Relaxed structures: P-3m1 HfS2(0001) on Pmn21 Ag3PS4(010)

4 cells of HfS2(0001) on 1 of Ag3PS4(010), with [1-100] along [001]; the film is strained by +4.1% and +3.2% in the plane and −2.3% along its normal. The learned potential PET-MAD placed the film on the substrate, for up to three pairs of terminations. DFT then relaxed up to 6 Å on each side of the interface, with the rest of the substrate held and the rest of the film rigid, and the same atoms of each slab alone.

The interface (24 Ag, 16 Hf, 8 P and 64 S atoms), relaxed in r2SCAN+rVV10:
112
Lattice="6.4887 0 0 0 7.5571 0 0 0 61.44" pbc="T T F"
S 6.057 2.116 6.664
S 6.057 5.45 6.671
Ag 3.854 1.743 7.642
P 0.174 3.782 7.706
S 2.227 3.775 7.707
Ag 3.85 5.804 7.653
Ag 6.319 0.006 8.125
S 2.489 0 8.715
S 5.776 3.778 9.6
Ag 3.12 3.776 10.101
S 5.467 7.554 10.539
P 3.419 0 10.561
Ag 0.328 2.185 11.212
Ag 0.328 5.371 11.213
S 2.776 1.675 11.57
S 2.776 5.882 11.57
S 6.021 2.103 13.699
S 6.021 5.454 13.699
Ag 3.581 1.687 14.017
Ag 3.581 5.87 14.017
P 0.167 3.778 14.723
S 2.207 3.778 14.741
Ag 6.468 0 15.059
S 2.545 0 15.539
S 5.789 3.778 16.585
Ag 3.223 3.778 17.065
P 3.411 0 17.4
S 5.451 0 17.383
Ag 0.337 2.092 18.107
Ag 0.337 5.465 18.107
S 2.776 1.675 18.425
S 2.776 5.882 18.425
S 6.021 2.103 20.553
S 6.021 5.454 20.553
Ag 3.581 1.687 20.872
Ag 3.581 5.87 20.872
P 0.167 3.778 21.578
S 2.207 3.778 21.595
Ag 6.468 0 21.914
S 2.545 0 22.393
S 5.789 3.778 23.44
Ag 3.223 3.778 23.919
S 5.451 0 24.238
P 3.411 0 24.255
Ag 0.337 2.092 24.962
Ag 0.337 5.465 24.962
S 2.776 1.675 25.28
S 2.776 5.882 25.28
S 6.021 2.103 27.408
S 6.021 5.454 27.408
Ag 3.589 1.677 27.718
Ag 3.589 5.91 27.735
P 0.166 3.777 28.431
S 2.207 3.785 28.396
Ag 6.397 7.554 28.804
S 2.506 0.029 29.216
S 5.758 3.771 30.297
Ag 3.158 3.878 30.73
P 3.341 0.065 31.104
S 5.408 0.055 31.144
Ag 0.449 5.607 31.459
Ag 0.398 2.03 31.732
S 2.801 1.778 32.101
S 2.765 5.936 32.132
S 0.064 2.002 34.763
S 3.334 3.888 34.822
S 0.064 5.779 34.777
S 3.339 0.11 34.877
Hf 1.16 0.108 36.176
Hf 4.392 2.001 36.206
Hf 1.152 3.892 36.164
Hf 4.398 5.779 36.206
S 5.501 0.115 37.57
S 2.209 2.01 37.555
S 5.492 3.887 37.57
S 2.212 5.769 37.557
S 3.305 0.113 40.579
S 0.06 2.002 40.579
S 3.305 3.891 40.579
S 0.06 5.78 40.579
Hf 1.141 0.114 41.953
Hf 4.385 2.003 41.953
Hf 1.141 3.892 41.953
Hf 4.385 5.782 41.953
S 5.462 0.114 43.327
S 2.218 2.003 43.327
S 5.462 3.893 43.327
S 2.218 5.782 43.327
S 3.305 0.113 46.326
S 0.06 2.002 46.326
S 3.305 3.891 46.326
S 0.06 5.78 46.326
Hf 1.141 0.114 47.7
Hf 4.385 2.003 47.7
Hf 1.141 3.892 47.7
Hf 4.385 5.782 47.7
S 5.462 0.114 49.074
S 2.218 2.003 49.074
S 5.462 3.893 49.074
S 2.218 5.782 49.074
S 3.291 0.11 52.083
S 0.047 1.999 52.083
S 3.291 3.888 52.083
S 0.047 5.778 52.083
Hf 1.126 0.105 53.454
Hf 4.37 1.994 53.454
Hf 1.126 3.883 53.454
Hf 4.37 5.773 53.454
S 5.45 0.111 54.825
S 2.206 2 54.825
S 5.45 3.89 54.825
S 2.206 5.779 54.825

The strained slab of P-3m1 HfS2(0001) alone (16 Hf and 32 S atoms), relaxed in r2SCAN+rVV10:
48
Lattice="6.4887 0 0 0 7.5571 0 0 0 33.6" pbc="T T F"
S 3.305 0.115 6.808
S 0.061 2.004 6.808
S 3.305 3.893 6.808
S 0.061 5.783 6.808
Hf 1.141 0.115 8.179
Hf 4.385 2.004 8.179
Hf 1.141 3.893 8.179
Hf 4.385 5.782 8.179
S 5.464 0.116 9.55
S 2.22 2.005 9.55
S 5.464 3.895 9.55
S 2.22 5.784 9.55
S 3.293 0.11 12.546
S 0.049 2 12.546
S 3.293 3.889 12.546
S 0.049 5.778 12.546
Hf 1.129 0.112 13.92
Hf 4.373 2.001 13.92
Hf 1.129 3.89 13.92
Hf 4.373 5.779 13.92
S 5.45 0.112 15.294
S 2.206 2.001 15.294
S 5.45 3.89 15.294
S 2.206 5.78 15.294
S 3.293 0.11 18.293
S 0.049 2 18.293
S 3.293 3.889 18.293
S 0.049 5.778 18.293
Hf 1.129 0.112 19.667
Hf 4.373 2.001 19.667
Hf 1.129 3.89 19.667
Hf 4.373 5.779 19.667
S 5.45 0.112 21.041
S 2.206 2.001 21.041
S 5.45 3.89 21.041
S 2.206 5.78 21.041
S 3.28 0.107 24.05
S 0.035 1.997 24.05
S 3.28 3.886 24.05
S 0.035 5.775 24.05
Hf 1.114 0.102 25.421
Hf 4.359 1.992 25.421
Hf 1.114 3.881 25.421
Hf 4.359 5.77 25.421
S 5.439 0.109 26.792
S 2.194 1.998 26.792
S 5.439 3.887 26.792
S 2.194 5.777 26.792
